Relaxed structures: Pnma Pt3Ge2(101) on Fm-3m PtIn2(111)

1 cell of Pt3Ge2(101) on 6 of PtIn2(111), with [010] along [1-21]; the film is strained by +3.4% and −3.8% in the plane and +0.4% along its normal. The learned potential PET-MAD placed the film on the substrate, for up to three pairs of terminations. DFT then relaxed up to 6 Å on each side of the interface, with the rest of the substrate held and the rest of the film rigid, and the same atoms of each slab alone.

The interface (32 Ge, 48 In and 72 Pt atoms), relaxed in r2SCAN+rVV10:
152
Lattice="0 7.8221 0 -13.5483 0 0 0 0 40.32" pbc="T T F"
In -13.543 2.608 7.363
In -9.027 2.608 7.363
In -4.511 2.608 7.363
In -11.285 6.519 7.363
In -6.769 6.519 7.363
In -2.253 6.519 7.363
Pt -13.543 0 8.198
Pt -9.027 0 8.198
Pt -4.511 0 8.198
Pt -11.285 3.911 8.198
Pt -6.769 3.911 8.198
Pt -2.253 3.911 8.198
In -11.285 1.305 9.124
In -6.769 1.305 9.124
In -2.253 1.305 9.124
In -13.543 5.216 9.124
In -9.027 5.216 9.124
In -4.511 5.216 9.124
In -13.546 0.002 10.964
In -9.029 0.002 10.964
In -4.513 0.002 10.964
In -11.288 3.913 10.964
In -6.771 3.913 10.964
In -2.255 3.913 10.964
Pt -11.29 1.304 11.881
Pt -6.774 1.304 11.881
Pt -2.258 1.304 11.881
Pt -9.032 5.215 11.881
Pt -4.516 5.215 11.881
Pt 0 5.215 11.881
In -9.032 2.607 12.802
In -4.516 2.607 12.802
In 0 2.607 12.802
In -11.29 6.519 12.802
In -6.774 6.519 12.802
In -2.258 6.519 12.802
In -11.29 1.304 14.646
In -6.774 1.304 14.646
In -2.258 1.304 14.646
In -9.032 5.215 14.646
In -4.516 5.215 14.646
In 0 5.215 14.646
Pt -9.066 2.639 15.514
Pt -11.312 6.532 15.537
Pt -6.764 6.519 15.513
Pt -4.482 2.599 15.596
Pt -0.016 2.628 15.596
Pt -2.259 6.486 15.585
In -9.014 0.005 16.412
In -6.751 3.857 16.425
In -4.474 0.01 16.478
In -0.065 0.047 16.452
In -11.353 3.96 16.521
In -2.266 3.9 16.558
In -9.153 2.735 18.207
In -6.524 6.297 18.191
In -11.445 6.644 18.224
In -4.321 2.607 18.418
In -0.083 2.751 18.395
In -2.244 6.335 18.36
Pt -9.201 0.173 19.071
Pt -0.106 0.093 19.192
Pt -6.755 3.805 19.218
Pt -4.411 7.628 19.252
In -6.708 1.125 19.374
Pt -11.368 4.162 19.353
In -8.962 5.407 19.614
Pt -2.213 3.769 19.713
In -11.435 1.514 19.887
In -0.123 5.449 20.324
In -2.378 0.959 20.511
In -4.493 5.069 20.549
Pt -11.1 6.718 21.153
Ge -7.814 2.924 21.359
Pt -7.059 5.397 21.68
Pt -7.127 0.528 21.902
Pt -9.786 1.393 21.987
Pt -9.816 4.286 21.972
Ge -1.873 3.178 22.177
Ge -8.965 6.814 22.461
Pt -4.921 6.96 22.546
Ge -12.142 1.044 22.609
Pt -5.761 3.024 22.602
Ge -12.11 4.808 22.61
Pt -0.979 0.532 22.858
Pt -0.983 5.428 22.985
Pt -3.545 1.544 23.212
Pt -3.635 4.548 23.321
Pt -13.422 2.957 23.738
Ge -2.795 6.947 23.795
Ge -5.915 0.954 24.027
Ge -6.033 5.16 23.984
Ge -9.484 2.907 24.058
Pt -12.501 6.879 24.146
Pt -8.576 0.526 24.541
Pt -8.579 5.356 24.482
Pt -11.299 1.444 24.995
Pt -11.27 4.464 24.969
Pt -7.276 2.967 25.172
Ge -3.464 2.974 25.335
Ge -0.187 0.911 25.49
Ge -0.145 5.001 25.519
Ge -10.38 6.86 25.453
Pt -2.644 0.55 25.939
Pt -2.619 5.423 25.917
Pt -6.657 6.866 25.864
Pt -5.284 1.482 26.421
Pt -5.265 4.455 26.382
Pt -1.308 2.978 26.582
Ge -7.796 1.198 26.94
Ge -7.793 4.72 26.946
Ge -11.083 2.968 26.992
Ge -4.438 6.886 26.968
Pt -0.721 6.876 27.366
Pt -10.23 0.54 27.49
Pt -10.221 5.378 27.492
Pt -12.889 1.474 27.976
Pt -12.884 4.46 27.988
Ge -1.815 1.154 28.41
Pt -9.067 2.963 28.422
Ge -1.812 4.793 28.418
Ge -5.069 2.976 28.49
Ge -12.031 6.874 28.461
Pt -8.132 6.877 28.623
Pt -4.237 0.584 28.983
Pt -4.235 5.361 28.989
Pt -6.915 1.499 29.395
Pt -6.919 4.434 29.405
Pt -2.943 2.972 29.784
Ge -9.387 0.868 29.939
Ge -9.392 5.069 29.939
Ge -6.026 6.883 29.919
Ge -12.745 2.97 30.116
Pt -2.264 6.883 30.141
Pt -11.829 0.577 30.598
Pt -11.831 5.362 30.612
Pt -0.971 1.382 30.904
Pt -0.972 4.553 30.909
Pt -10.491 2.969 31.225
Ge -0.104 6.882 31.25
Ge -3.375 0.889 31.491
Ge -3.378 5.064 31.493
Ge -6.648 2.969 31.569
Pt -9.888 6.881 31.924
Pt -5.748 0.495 31.955
Pt -5.756 5.453 31.957
Pt -8.415 1.385 32.234
Pt -4.373 2.975 32.232
Pt -8.415 4.552 32.234
Ge -7.593 6.882 32.895
Ge -10.815 1.151 32.954
Ge -10.81 4.789 32.959

The strained slab of Pnma Pt3Ge2(101) alone (32 Ge and 48 Pt atoms), relaxed in r2SCAN+rVV10:
80
Lattice="0 7.8221 0 -13.5483 0 0 0 0 25.6" pbc="T T F"
Ge -7.781 2.98 6.962
Pt -6.983 0.582 7.395
Pt -6.982 5.378 7.393
Pt -11.058 6.892 7.419
Pt -9.685 1.54 7.663
Pt -9.686 4.421 7.663
Ge -8.766 6.89 8.013
Ge -12.062 1.176 8.167
Pt -5.708 2.98 8.234
Ge -12.062 4.785 8.166
Ge -1.826 2.98 8.262
Pt -4.975 6.891 8.381
Pt -0.918 0.651 8.762
Pt -0.918 5.309 8.761
Pt -3.611 1.482 9.095
Pt -3.612 4.478 9.096
Ge -2.732 6.891 9.375
Pt -13.226 2.98 9.56
Ge -6.025 5.035 9.649
Ge -6.022 0.925 9.65
Ge -9.45 2.98 9.688
Pt -12.525 6.892 9.898
Pt -8.521 0.533 10.223
Pt -8.52 5.424 10.227
Pt -11.196 1.455 10.664
Pt -11.197 4.505 10.663
Pt -7.29 2.978 10.886
Ge -3.464 2.982 11.136
Ge -10.348 6.889 11.121
Ge -0.103 0.918 11.216
Ge -0.104 5.045 11.218
Pt -6.595 6.891 11.545
Pt -2.587 0.525 11.652
Pt -2.592 5.441 11.652
Pt -5.265 1.5 12.117
Pt -5.265 4.465 12.117
Pt -1.282 2.984 12.3
Ge -7.777 1.211 12.646
Ge -11.064 2.98 12.698
Ge -7.774 4.732 12.653
Ge -4.419 6.899 12.674
Pt -0.702 6.888 13.072
Pt -10.21 0.552 13.196
Pt -10.201 5.391 13.198
Pt -12.87 1.486 13.682
Pt -12.865 4.472 13.694
Ge -1.796 1.166 14.116
Pt -9.048 2.975 14.128
Ge -1.793 4.805 14.124
Ge -5.05 2.988 14.197
Ge -12.012 6.886 14.167
Pt -8.113 6.889 14.329
Pt -4.217 0.596 14.69
Pt -4.216 5.373 14.695
Pt -6.896 1.511 15.101
Pt -6.899 4.446 15.112
Pt -2.924 2.984 15.49
Ge -9.368 0.88 15.646
Ge -9.373 5.081 15.645
Ge -6.007 6.895 15.625
Ge -12.726 2.982 15.822
Pt -2.244 6.895 15.848
Pt -11.81 0.589 16.304
Pt -11.812 5.375 16.319
Pt -0.952 1.394 16.61
Pt -0.953 4.565 16.615
Pt -10.471 2.981 16.932
Ge -0.084 6.894 16.957
Ge -3.356 0.901 17.197
Ge -3.359 5.076 17.199
Ge -6.629 2.982 17.276
Pt -9.869 6.893 17.631
Pt -5.729 0.507 17.661
Pt -5.737 5.465 17.664
Pt -8.396 1.397 17.941
Pt -4.353 2.987 17.938
Pt -8.396 4.565 17.94
Ge -7.574 6.894 18.601
Ge -10.796 1.163 18.66
Ge -10.791 4.801 18.666

The interface (32 Ge, 48 In and 72 Pt atoms), relaxed in r2SCAN+rVV10:
152
Lattice="0 7.8221 0 -13.5483 0 0 0 0 40.32" pbc="T T F"
In -13.543 2.608 7.295
In -9.027 2.608 7.295
In -4.511 2.608 7.295
In -11.285 6.519 7.295
In -6.769 6.519 7.295
In -2.253 6.519 7.295
Pt -13.543 0 8.131
Pt -9.027 0 8.131
Pt -4.511 0 8.131
Pt -11.285 3.911 8.131
Pt -6.769 3.911 8.131
Pt -2.253 3.911 8.131
In -11.285 1.305 9.056
In -6.769 1.305 9.056
In -2.253 1.305 9.056
In -13.543 5.216 9.056
In -9.027 5.216 9.056
In -4.511 5.216 9.056
In -13.546 0.002 10.897
In -9.029 0.002 10.897
In -4.513 0.002 10.897
In -11.288 3.913 10.897
In -6.771 3.913 10.897
In -2.255 3.913 10.897
Pt -11.29 1.304 11.813
Pt -6.774 1.304 11.813
Pt -2.258 1.304 11.813
Pt -9.032 5.215 11.813
Pt -4.516 5.215 11.813
Pt 0 5.215 11.813
In -9.032 2.607 12.735
In -4.516 2.607 12.735
In 0 2.607 12.735
In -11.29 6.519 12.735
In -6.774 6.519 12.735
In -2.258 6.519 12.735
In -11.29 1.304 14.579
In -6.774 1.304 14.579
In -2.258 1.304 14.579
In -9.032 5.215 14.579
In -4.516 5.215 14.579
In 0 5.215 14.579
Pt -9.034 2.603 15.426
Pt -4.485 2.567 15.526
Pt -0.026 2.611 15.483
Pt -11.308 6.541 15.458
Pt -6.73 6.523 15.485
Pt -2.266 6.511 15.521
In -11.284 3.909 16.344
In -6.743 3.91 16.311
In -8.995 7.791 16.38
In -4.479 0.002 16.512
In -0.045 0.023 16.473
In -2.289 3.948 16.495
In -8.884 2.514 18.099
In -0.085 2.751 18.202
In -11.336 6.554 18.153
In -6.591 6.567 18.223
In -4.459 2.583 18.322
In -2.33 6.594 18.355
Pt -6.683 3.855 19.011
Pt -11.276 3.976 19.051
Pt -8.96 7.755 19.152
Pt -0.023 0.231 19.272
Pt -2.267 4.038 19.284
In -11.15 1.38 19.624
In -8.854 5.165 19.66
Pt -4.524 7.614 19.722
In -13.514 5.375 19.922
In -6.759 1.31 20.115
In -2.42 1.425 20.099
In -5.611 5.301 20.978
Ge -13.312 1.545 21.468
Ge -10.078 3.705 21.482
Ge -9.806 7.37 21.491
Pt -2.918 5.548 21.597
Pt -12.493 3.953 22.013
Pt -12.458 7.046 21.956
Pt -1.625 3.065 22.142
Ge -4.135 7.717 22.237
Pt -1.648 0.135 22.442
Pt -10.989 1.582 22.479
Ge -7.182 1.617 22.713
Ge -0.735 5.553 22.846
Ge -3.883 3.532 22.884
Pt -10.409 5.546 23.164
Pt -6.306 4.007 23.276
Pt -6.291 7.006 23.336
Pt -8.96 3.133 23.71
Pt -8.935 0.085 23.774
Pt -5.055 1.591 24.043
Ge -8.106 5.508 24.189
Ge -11.451 3.423 24.349
Ge -11.478 7.629 24.319
Ge -1.252 1.678 24.36
Pt -4.255 5.548 24.444
Pt -0.386 4.024 24.818
Pt -0.359 7.054 24.91
Pt -3.016 0.155 25.22
Pt -3.065 3.165 25.302
Pt -12.702 1.633 25.724
Ge -8.755 1.633 25.77
Ge -5.46 3.716 25.805
Ge -2.188 5.552 25.779
Ge -5.404 7.408 25.8
Pt -11.788 5.523 25.851
Pt -7.91 4.044 26.302
Pt -7.873 7.02 26.302
Pt -10.572 0.12 26.733
Pt -10.58 3.118 26.759
Pt -6.563 1.625 26.9
Ge -2.836 1.608 27.285
Ge -13.035 3.783 27.315
Ge -9.738 5.526 27.264
Ge -13.031 7.305 27.317
Pt -5.984 5.527 27.689
Pt -1.963 4.039 27.825
Pt -1.963 7.015 27.82
Pt -4.636 0.142 28.281
Pt -4.63 3.09 28.281
Pt -0.661 1.621 28.452
Ge -10.389 1.619 28.799
Ge -7.085 3.435 28.777
Ge -3.774 5.529 28.813
Ge -7.092 7.625 28.772
Pt -13.498 5.533 29.125
Pt -9.518 4.023 29.303
Pt -9.523 7.035 29.299
Pt -12.224 0.155 29.722
Pt -12.224 3.085 29.722
Pt -8.281 1.618 30.118
Ge -1.193 3.48 30.304
Ge -11.308 5.528 30.294
Ge -1.198 7.585 30.297
Ge -4.489 1.619 30.5
Pt -7.555 5.531 30.556
Pt -3.61 4.045 30.867
Pt -3.611 7.014 30.867
Pt -6.283 0.048 31.232
Pt -6.284 3.184 31.237
Pt -2.278 1.621 31.567
Ge -8.723 3.697 31.806
Ge -5.38 5.528 31.757
Pt -1.521 5.532 31.784
Ge -8.72 7.371 31.804
Ge -12.012 1.622 31.906
Pt -11.093 4.104 32.359
Pt -11.092 6.962 32.351
Pt -0.237 0.084 32.548
Pt -9.744 1.623 32.576
Pt -0.235 3.156 32.553
Ge -13.003 5.533 33.035

The strained slab of Pnma Pt3Ge2(101) alone (32 Ge and 48 Pt atoms), relaxed in r2SCAN+rVV10:
80
Lattice="0 7.8221 0 -13.5483 0 0 0 0 25.6" pbc="T T F"
Ge -9.858 3.664 6.934
Ge -9.857 7.418 6.935
Ge -13.195 1.628 7.153
Pt -12.303 3.943 7.59
Pt -12.303 7.137 7.588
Pt -2.805 5.539 7.669
Pt -1.464 0.186 7.977
Pt -1.463 3.071 7.975
Pt -10.904 1.629 8.146
Ge -0.507 5.54 8.314
Ge -3.839 3.424 8.378
Ge -3.842 7.653 8.371
Ge -7.092 1.628 8.573
Pt -10.293 5.54 8.607
Pt -6.2 3.963 9.02
Pt -6.2 7.114 9.021
Pt -8.904 0.071 9.327
Pt -8.903 3.186 9.324
Ge -8.009 5.539 9.699
Pt -4.955 1.628 9.844
Ge -11.354 3.501 9.928
Ge -11.357 7.58 9.927
Ge -1.155 1.629 9.994
Pt -4.258 5.538 10.147
Pt -0.261 4.067 10.511
Pt -0.261 7.012 10.514
Pt -2.916 0.094 10.887
Pt -2.917 3.158 10.897
Pt -12.575 1.629 11.254
Ge -8.706 1.63 11.381
Ge -2.107 5.537 11.391
Ge -5.354 3.703 11.474
Pt -11.711 5.541 11.51
Ge -5.353 7.378 11.475
Pt -7.835 4.068 11.915
Pt -7.833 7.014 11.917
Pt -10.518 0.136 12.374
Pt -10.522 3.12 12.378
Pt -6.501 1.634 12.533
Ge -2.774 1.617 12.918
Ge -12.973 3.792 12.948
Ge -9.676 5.535 12.897
Ge -12.97 7.313 12.95
Pt -5.922 5.536 13.322
Pt -1.901 4.047 13.458
Pt -1.901 7.024 13.453
Pt -4.574 0.151 13.914
Pt -4.568 3.098 13.914
Pt -0.599 1.63 14.085
Ge -10.327 1.628 14.432
Ge -7.023 3.444 14.41
Ge -3.712 5.538 14.446
Ge -7.03 7.633 14.405
Pt -13.436 5.542 14.758
Pt -9.456 4.031 14.936
Pt -9.461 7.044 14.932
Pt -12.162 0.164 15.355
Pt -12.162 3.094 15.355
Pt -8.219 1.627 15.751
Ge -1.131 3.488 15.937
Ge -11.246 5.537 15.928
Ge -1.136 7.594 15.93
Ge -4.427 1.628 16.133
Pt -7.493 5.539 16.189
Pt -3.548 4.054 16.5
Pt -3.549 7.023 16.5
Pt -6.221 0.056 16.865
Pt -6.221 3.193 16.87
Pt -2.216 1.629 17.2
Ge -8.661 3.705 17.439
Ge -5.318 5.537 17.39
Pt -1.459 5.54 17.417
Ge -8.658 7.38 17.437
Ge -11.95 1.63 17.539
Pt -11.031 4.113 17.992
Pt -11.03 6.971 17.984
Pt -0.175 0.093 18.181
Pt -9.682 1.631 18.209
Pt -0.173 3.165 18.186
Ge -12.941 5.542 18.668

The interface (32 Ge, 48 In and 72 Pt atoms), relaxed in r2SCAN+rVV10:
152
Lattice="0 7.8221 0 -13.5483 0 0 0 0 40.32" pbc="T T F"
In -13.543 2.608 7.269
In -9.027 2.608 7.269
In -4.511 2.608 7.269
In -11.285 6.519 7.269
In -6.769 6.519 7.269
In -2.253 6.519 7.269
Pt -13.543 0 8.105
Pt -9.027 0 8.105
Pt -4.511 0 8.105
Pt -11.285 3.911 8.105
Pt -6.769 3.911 8.105
Pt -2.253 3.911 8.105
In -11.285 1.305 9.031
In -6.769 1.305 9.031
In -2.253 1.305 9.031
In -13.543 5.216 9.031
In -9.027 5.216 9.031
In -4.511 5.216 9.031
In -13.546 0.002 10.871
In -9.029 0.002 10.871
In -4.513 0.002 10.871
In -11.288 3.913 10.871
In -6.771 3.913 10.871
In -2.255 3.913 10.871
Pt -11.29 1.304 11.787
Pt -6.774 1.304 11.787
Pt -2.258 1.304 11.787
Pt -9.032 5.215 11.787
Pt -4.516 5.215 11.787
Pt 0 5.215 11.787
In -9.032 2.607 12.709
In -4.516 2.607 12.709
In 0 2.607 12.709
In -11.29 6.519 12.709
In -6.774 6.519 12.709
In -2.258 6.519 12.709
In -11.29 1.304 14.553
In -6.774 1.304 14.553
In -2.258 1.304 14.553
In -9.032 5.215 14.553
In -4.516 5.215 14.553
In 0 5.215 14.553
Pt -9.029 2.603 15.413
Pt -11.313 6.542 15.441
Pt -6.738 6.515 15.447
Pt -4.49 2.566 15.494
Pt -0.022 2.607 15.459
Pt -2.258 6.505 15.494
In -11.284 3.909 16.317
In -6.737 3.902 16.309
In -9.005 7.8 16.358
In -0.042 0.025 16.469
In -2.294 3.935 16.459
In -4.479 7.816 16.478
In -8.88 2.529 18.1
In -11.333 6.557 18.138
In -0.095 2.723 18.186
In -6.675 6.553 18.152
In -4.472 2.558 18.282
In -2.264 6.578 18.314
Pt -6.663 3.881 19.026
Pt -11.269 3.979 19.015
Pt -8.985 7.762 19.145
Pt -2.268 3.997 19.228
Pt -0.043 0.24 19.315
Pt -4.512 7.632 19.37
In -11.16 1.395 19.623
In -8.855 5.17 19.681
In -13.503 5.362 19.893
In -6.728 1.28 20.076
In -2.544 1.432 20.188
In -5.602 5.508 20.928
Pt -2.869 5.707 21.329
Ge -13.315 1.639 21.454
Ge -10.069 3.748 21.512
Ge -9.81 7.403 21.498
Pt -12.438 7.083 21.935
Pt -12.492 3.997 22.009
Pt -1.667 3.187 22.139
Pt -1.577 0.206 22.384
Pt -11.008 1.631 22.483
Ge -7.188 1.688 22.653
Ge -0.743 5.605 22.807
Ge -3.89 3.81 22.896
Ge -3.94 7.423 22.871
Pt -6.315 4.09 23.19
Pt -10.423 5.594 23.191
Pt -6.345 7.079 23.249
Pt -8.96 3.176 23.709
Pt -8.963 0.161 23.768
Pt -5.108 1.683 24.025
Ge -8.106 5.566 24.224
Ge -1.314 1.728 24.345
Ge -11.525 7.673 24.32
Ge -11.477 3.48 24.362
Pt -4.421 5.601 24.705
Pt -0.442 4.089 24.808
Pt -0.429 7.102 24.899
Pt -3.084 0.189 25.29
Pt -3.106 3.213 25.308
Pt -12.759 1.689 25.713
Ge -8.823 1.689 25.822
Ge -5.568 3.478 25.816
Ge -2.235 5.595 25.823
Ge -5.545 7.715 25.825
Pt -11.861 5.583 25.852
Pt -7.98 4.077 26.319
Pt -7.962 7.094 26.317
Pt -10.647 0.169 26.742
Pt -10.656 3.194 26.779
Pt -6.802 1.682 27.294
Ge -2.858 1.683 27.314
Ge -13.084 3.849 27.332
Ge -9.804 5.588 27.267
Ge -13.081 7.372 27.336
Pt -5.873 5.593 27.373
Pt -2.005 4.094 27.859
Pt -2.003 7.095 27.852
Pt -4.665 0.203 28.281
Pt -4.666 3.157 28.289
Pt -0.682 1.688 28.467
Ge -10.413 1.68 28.803
Ge -7.091 3.757 28.821
Ge -3.818 5.594 28.793
Ge -7.092 7.431 28.819
Pt -13.544 5.599 29.135
Pt -9.56 4.093 29.309
Pt -9.564 7.091 29.306
Pt -12.254 0.22 29.732
Pt -12.252 3.149 29.729
Pt -8.249 1.682 30.01
Ge -1.212 3.54 30.334
Ge -11.35 5.593 30.294
Ge -1.22 7.656 30.326
Ge -4.507 1.681 30.485
Pt -7.588 5.594 30.643
Pt -3.62 4.114 30.854
Pt -3.622 7.072 30.855
Pt -6.302 0.12 31.214
Pt -6.301 3.24 31.216
Pt -2.306 1.685 31.582
Ge -8.744 3.739 31.791
Ge -5.38 5.591 31.834
Pt -1.542 5.595 31.789
Ge -8.745 7.455 31.787
Ge -12.042 1.688 31.923
Pt -11.123 7.025 32.346
Pt -11.122 4.171 32.355
Pt -9.749 1.685 32.509
Pt -0.264 0.152 32.576
Pt -0.261 3.215 32.581
Ge -13.031 5.598 33.047

The strained slab of Pnma Pt3Ge2(101) alone (32 Ge and 48 Pt atoms), relaxed in r2SCAN+rVV10:
80
Lattice="0 7.8221 0 -13.5483 0 0 0 0 25.6" pbc="T T F"
Ge -9.89 3.677 6.946
Ge -9.889 7.412 6.947
Ge -13.247 1.633 7.155
Pt -12.341 3.957 7.588
Pt -12.341 7.131 7.585
Pt -2.884 5.544 7.764
Pt -1.511 0.184 7.977
Pt -1.512 3.081 7.979
Pt -10.95 1.632 8.122
Ge -3.904 3.441 8.34
Ge -0.559 5.545 8.303
Ge -3.904 7.647 8.338
Ge -7.167 1.631 8.495
Pt -10.335 5.544 8.643
Pt -6.27 3.978 9.05
Pt -6.269 7.107 9.049
Pt -8.966 0.098 9.34
Pt -8.964 3.166 9.336
Pt -4.968 1.631 9.709
Ge -8.072 5.542 9.752
Ge -11.42 3.498 9.924
Ge -11.425 7.59 9.922
Ge -1.218 1.631 9.985
Pt -4.383 5.542 10.273
Pt -0.334 4.077 10.516
Pt -0.336 7.01 10.52
Pt -2.985 0.114 10.902
Pt -2.982 3.148 10.904
Pt -12.64 1.633 11.244
Ge -8.763 1.632 11.435
Ge -2.19 5.541 11.408
Ge -5.454 3.477 11.461
Pt -11.78 5.545 11.496
Ge -5.456 7.605 11.458
Pt -7.908 4.051 11.922
Pt -7.91 7.028 11.922
Pt -10.59 0.127 12.367
Pt -10.594 3.133 12.373
Pt -6.74 1.629 12.913
Ge -2.797 1.63 12.933
Ge -9.742 5.536 12.886
Ge -13.023 3.796 12.951
Pt -5.811 5.54 12.992
Ge -13.019 7.32 12.955
Pt -1.944 4.041 13.478
Pt -1.942 7.042 13.471
Pt -4.603 0.15 13.9
Pt -4.604 3.104 13.908
Pt -0.62 1.636 14.086
Ge -10.351 1.628 14.422
Ge -7.029 3.705 14.44
Ge -3.757 5.542 14.412
Ge -7.03 7.378 14.438
Pt -13.482 5.546 14.754
Pt -9.499 4.04 14.928
Pt -9.502 7.039 14.925
Pt -12.19 3.096 15.348
Pt -12.192 0.168 15.351
Pt -8.188 1.63 15.629
Ge -11.288 5.541 15.913
Ge -1.158 7.603 15.944
Ge -1.151 3.488 15.953
Ge -4.445 1.628 16.104
Pt -7.526 5.541 16.262
Pt -3.559 4.061 16.473
Pt -3.56 7.019 16.474
Pt -6.24 0.068 16.833
Pt -6.239 3.187 16.835
Pt -2.244 1.632 17.201
Ge -8.682 3.686 17.41
Pt -1.48 5.542 17.408
Ge -8.684 7.402 17.406
Ge -11.98 1.635 17.542
Ge -5.319 5.538 17.452
Pt -11.06 4.118 17.974
Pt -11.062 6.973 17.965
Pt -9.687 1.633 18.128
Pt -0.202 0.1 18.195
Pt -0.199 3.162 18.2
Ge -12.969 5.545 18.666
